Relaxed surfaces of YNb2Ga4 (I4/mmm)

Miller indices refer to the conventional cell with roughly a = 6.8 Å, c = 5.5 Å. A slab's termination, or an adsorbate's site, needn't be the most stable one. Unless it was free, the lattice is the bulk crystal's, which may come from another functional.

A (110) slab (8 Ga, 4 Nb and 2 Y atoms), relaxed in r2SCAN with the first 7 atoms held:
14
Lattice="5.5071 0 0 -2.6986 4.8005 0 0 0 22.9562" pbc="T T F"
Ga 1.404 2.4 6.348
Ga 0 0 6.871
Nb 2.754 0 7.026
Nb -1.349 2.4 7.026
Ga 3.91 0.934 9.303
Y 1.404 2.4 9.303
Ga -1.101 3.866 9.303
Ga 0 0 11.136
Nb 2.754 0 11.673
Nb -1.349 2.4 11.673
Ga 1.404 2.4 12.232
Y 0 0 14.036
Ga 2.925 1.511 14.085
Ga -0.117 3.29 14.085

A (110) slab with N added as an adsorbate (8 Ga, 1 N, 4 Nb and 2 Y atoms), relaxed in r2SCAN with the first 7 atoms held:
15
Lattice="5.5071 0 0 -2.6986 4.8005 0 0 0 22.9562" pbc="T T F"
Y 0 0 6.409
Ga 2.915 1.516 6.372
Ga -0.107 3.284 6.372
Ga 1.404 2.4 8.251
Nb 2.754 0 8.777
Nb -1.349 2.4 8.777
Ga 0 0 9.303
Ga 3.917 0.93 11.14
Y 1.39 2.408 11.147
Ga -1.137 3.887 11.141
Ga 5.483 0.014 13.149
Nb 2.734 0.056 13.501
Nb 4.099 2.39 13.501
Ga 1.185 2.528 14.253
N 2.742 1.617 14.732

A (110) slab with N added as an adsorbate (8 Ga, 1 N, 4 Nb and 2 Y atoms), relaxed in r2SCAN with the first 7 atoms held:
15
Lattice="5.5071 0 0 -2.6986 4.8005 0 0 0 22.9562" pbc="T T F"
Y 0 0 6.409
Ga 2.915 1.516 6.372
Ga -0.107 3.284 6.372
Ga 1.404 2.4 8.251
Nb 2.754 0 8.777
Nb -1.349 2.4 8.777
Ga 0 0 9.303
Ga 3.911 0.934 11.123
Ga -1.102 3.867 11.123
Y 1.409 2.408 11.233
Ga 0.163 0.279 13.083
N 1.973 3.372 13.436
Nb 3.794 2.423 13.453
Nb 0.253 4.495 13.453
Ga 1.131 1.933 14.66

A (110) slab (8 Ga, 4 Nb and 2 Y atoms), relaxed in r2SCAN with the first 7 atoms held:
14
Lattice="5.5071 0 0 -2.6986 4.8005 0 0 0 22.9562" pbc="T T F"
Y 0 0 6.409
Ga 2.915 1.516 6.372
Ga -0.107 3.284 6.372
Ga 1.404 2.4 8.251
Nb 2.754 0 8.777
Nb -1.349 2.4 8.777
Ga 0 0 9.303
Y 1.403 2.401 11.146
Ga 3.964 0.903 11.165
Ga -1.157 3.899 11.166
Nb 2.752 0.001 13.43
Nb 4.157 2.401 13.43
Ga 5.506 0.001 13.573
Ga 1.403 2.401 14.1
